Relaxed structures: I-42d CdSnP2(100) on R-3m CuGaO2(01-12)

1 cell of CdSnP2(100) on 4 of CuGaO2(01-12), with [010] along [01-1-1]; the film is strained by +2.4% and +1.1% in the plane and −2.2% along its normal. The learned potential PET-MAD placed the film on the substrate, for up to three pairs of terminations. DFT then relaxed up to 6 Å on each side of the interface, with the rest of the substrate held and the rest of the film rigid, and the same atoms of each slab alone.

The interface (16 Cd, 36 Cu, 36 Ga, 72 O, 32 P and 16 Sn atoms), relaxed in r2SCAN+rVV10:
208
Lattice="0 5.9763 0 -11.8399 0 0 0 0 60.48" pbc="T T F"
O -8.881 1.851 7.766
O -5.921 1.851 7.766
O -2.961 1.851 7.766
O -0.001 1.851 7.766
Cu -11.839 0.082 8.335
Cu -8.879 0.082 8.335
Cu -5.919 0.082 8.335
Cu -2.959 0.082 8.335
Ga -10.361 2.864 8.352
Ga -7.401 2.864 8.352
Ga -4.441 2.864 8.352
Ga -1.481 2.864 8.352
O -8.879 4.229 8.72
O -5.919 4.229 8.72
O -2.959 4.229 8.72
O 0.001 4.229 8.72
O -10.359 2.615 10.27
O -7.399 2.615 10.27
O -4.439 2.615 10.27
O -1.479 2.615 10.27
Ga -8.88 3.848 10.704
Ga -5.92 3.848 10.704
Ga -2.96 3.848 10.704
Ga 0 3.848 10.704
Cu -10.357 0.838 10.77
Cu -7.397 0.838 10.77
Cu -4.437 0.838 10.77
Cu -1.477 0.838 10.77
O -10.359 5.037 11.243
O -7.399 5.037 11.243
O -4.439 5.037 11.243
O -1.479 5.037 11.243
O -8.88 3.352 12.643
O -5.92 3.352 12.643
O -2.96 3.352 12.643
O 0 3.352 12.643
Cu -8.88 1.578 13.172
Cu -5.92 1.578 13.172
Cu -2.96 1.578 13.172
Cu 0 1.578 13.172
Ga -10.36 4.566 13.172
Ga -7.4 4.566 13.172
Ga -4.44 4.566 13.172
Ga -1.48 4.566 13.172
O -8.88 5.78 13.701
O -5.92 5.78 13.701
O -2.96 5.78 13.701
O 0 5.78 13.701
O -10.36 4.085 15.099
O -7.4 4.085 15.099
O -4.44 4.085 15.099
O -1.48 4.085 15.099
Cu -10.36 2.311 15.628
Cu -7.4 2.311 15.628
Cu -4.44 2.311 15.628
Cu -1.48 2.311 15.628
Ga -8.88 5.299 15.628
Ga -5.92 5.299 15.628
Ga -2.96 5.299 15.628
Ga 0 5.299 15.628
O -10.36 0.537 16.158
O -7.4 0.537 16.158
O -4.44 0.537 16.158
O -1.48 0.537 16.158
O -8.88 4.818 17.555
O -5.92 4.818 17.555
O -2.96 4.818 17.555
O 0 4.818 17.555
Ga -10.36 0.056 18.085
Ga -7.4 0.056 18.085
Ga -4.44 0.056 18.085
Ga -1.48 0.056 18.085
Cu -8.88 3.044 18.085
Cu -5.92 3.044 18.085
Cu -2.96 3.044 18.085
Cu 0 3.044 18.085
O -8.88 1.27 18.614
O -5.92 1.27 18.614
O -2.96 1.27 18.614
O 0 1.27 18.614
O -10.36 5.551 20.012
O -7.4 5.551 20.012
O -4.44 5.551 20.012
O -1.48 5.551 20.012
Ga -8.88 0.789 20.541
Ga -5.92 0.789 20.541
Ga -2.96 0.789 20.541
Ga 0 0.789 20.541
Cu -10.36 3.777 20.541
Cu -7.4 3.777 20.541
Cu -4.44 3.777 20.541
Cu -1.48 3.777 20.541
O -10.36 2.003 21.07
O -7.4 2.003 21.07
O -4.44 2.003 21.07
O -1.48 2.003 21.07
O -8.88 0.308 22.468
O -5.92 0.308 22.468
O -2.96 0.308 22.468
O 0 0.308 22.468
Ga -10.36 1.522 22.997
Ga -7.4 1.522 22.997
Ga -4.44 1.522 22.997
Ga -1.48 1.522 22.997
Cu -8.88 4.51 22.997
Cu -5.92 4.51 22.997
Cu -2.96 4.51 22.997
Cu 0 4.51 22.997
O -11.832 2.735 23.533
O -8.876 2.732 23.523
O -5.932 2.732 23.512
O -2.957 2.736 23.516
O -10.345 1.048 24.929
O -7.401 1.05 24.941
O -1.478 1.043 24.916
O -4.452 1.061 24.905
Ga -5.916 2.242 25.441
Ga -2.948 2.275 25.436
Cu -7.405 5.247 25.415
Cu -4.466 5.266 25.378
Ga -8.883 2.244 25.45
Ga -0.001 2.25 25.472
Cu -1.462 5.249 25.455
Cu -10.346 5.258 25.468
O -7.405 3.473 25.931
O -4.486 3.5 25.88
O -10.308 3.479 25.965
O -1.462 3.472 25.972
O -3.054 1.84 27.309
O -11.788 1.77 27.359
O -8.846 1.815 27.482
O -5.922 1.83 27.458
Cu -3.043 0.049 27.773
Ga -7.362 3.145 27.816
Ga -4.432 3.219 27.789
Cu -5.914 0.013 27.906
Ga -10.339 3.083 27.869
Ga -1.494 3.08 27.948
Cu -11.802 5.932 27.917
Cu -8.833 5.963 27.93
O -2.988 4.286 28.315
O -11.773 4.115 28.439
O -5.926 4.207 28.454
O -8.808 4.18 28.561
P -0.669 0.499 30.094
P -2.118 2.138 30.103
Cd -8.336 3.97 30.878
Sn -10.435 1.777 31.124
Cd -4.321 1.487 31.273
Sn -1.437 4.303 31.384
P -6.243 2.826 32.311
P -9.119 5.915 32.371
P -3.228 5.613 32.597
P -0.034 2.878 32.895
Sn -7.589 1.272 33.888
Cd -1.716 1.271 33.976
Sn -4.761 4.215 33.95
Cd -10.369 4.493 34.067
P -9.088 2.733 35.409
P -3.19 2.828 35.411
P -6.139 5.768 35.37
P -0.219 5.77 35.447
Sn -10.581 1.29 36.851
Cd -4.655 1.28 36.859
Cd -7.624 4.28 36.86
Sn -1.697 4.271 36.851
P -6.138 2.781 38.338
P -0.219 2.78 38.262
P -3.168 5.721 38.301
P -9.11 5.816 38.303
Sn -7.617 1.283 39.743
Sn -4.66 4.279 39.743
Cd -1.704 1.291 39.751
Cd -10.575 4.269 39.75
P -9.088 2.733 41.192
P -3.19 2.828 41.194
P -6.139 5.768 41.153
P -0.219 5.77 41.23
Sn -10.581 1.29 42.635
Cd -4.655 1.28 42.642
Cd -7.624 4.28 42.643
Sn -1.697 4.271 42.634
P -0.219 2.78 44.045
P -6.138 2.781 44.121
P -3.168 5.721 44.084
P -9.11 5.816 44.086
Sn -7.617 1.283 45.526
Cd -1.704 1.291 45.535
Cd -10.575 4.269 45.533
Sn -4.66 4.279 45.526
P -6.139 5.768 46.937
P -9.088 2.733 46.976
P -3.19 2.828 46.978
P -0.219 5.77 47.013
Cd -4.588 1.171 48.341
Sn -10.62 1.313 48.418
Cd -7.647 4.318 48.447
Sn -1.703 4.33 48.456
P -6.113 2.654 49.657
P -0.233 2.808 49.95
P -9.126 5.95 49.894
P -3.304 5.591 49.959
Cd -2.437 1.802 50.912
Cd -10.024 3.92 51.094
Sn -7.398 1.222 51.308
Sn -4.578 3.766 51.327
P -8.141 3.346 52.735
P -6.612 4.881 52.684

The strained slab of I-42d CdSnP2(100) alone (16 Cd, 32 P and 16 Sn atoms), relaxed in r2SCAN+rVV10:
64
Lattice="0 5.9763 0 -11.8399 0 0 0 0 38.4" pbc="T T F"
P -2.173 2.262 7.642
P -0.64 0.672 7.697
Sn -10.478 1.794 9.089
Sn -1.447 4.365 9.105
Cd -4.034 1.664 9.287
Cd -8.329 3.752 9.434
P -6.112 2.759 10.415
P -9.161 5.944 10.421
P -3.167 5.609 10.517
P -0.156 2.935 10.745
Sn -7.571 1.245 11.925
Cd -1.693 1.262 11.945
Sn -4.687 4.258 11.957
Cd -10.439 4.415 12.044
P -9.055 2.743 13.415
P -3.157 2.837 13.416
P -6.106 5.777 13.375
P -0.186 5.779 13.452
Sn -10.547 1.3 14.857
Cd -4.622 1.29 14.864
Cd -7.591 4.289 14.865
Sn -1.664 4.281 14.856
P -6.105 2.791 16.343
P -0.186 2.789 16.267
P -3.135 5.731 16.306
P -9.077 5.825 16.308
Sn -7.584 1.293 17.748
Sn -4.628 4.288 17.748
Cd -1.671 1.301 17.757
Cd -10.542 4.278 17.756
P -9.055 2.743 19.198
P -3.157 2.837 19.2
P -6.106 5.777 19.159
P -0.186 5.779 19.235
Sn -10.547 1.3 20.64
Cd -4.622 1.29 20.647
Cd -7.591 4.289 20.648
Sn -1.664 4.281 20.64
P -6.105 2.791 22.127
P -0.186 2.789 22.05
P -3.135 5.731 22.089
P -9.077 5.825 22.091
Sn -7.584 1.293 23.531
Cd -1.671 1.301 23.54
Cd -10.542 4.278 23.539
Sn -4.628 4.288 23.532
P -6.106 5.777 24.942
P -9.055 2.743 24.981
P -3.157 2.837 24.983
P -0.186 5.779 25.018
Cd -4.556 1.181 26.346
Sn -10.587 1.323 26.423
Cd -7.614 4.327 26.452
Sn -1.67 4.34 26.461
P -6.08 2.663 27.662
P -9.093 5.959 27.899
P -0.2 2.817 27.955
P -3.271 5.601 27.964
Cd -2.404 1.811 28.918
Cd -9.991 3.929 29.099
Sn -7.365 1.231 29.314
Sn -4.545 3.775 29.332
P -8.108 3.356 30.74
P -6.579 4.89 30.689
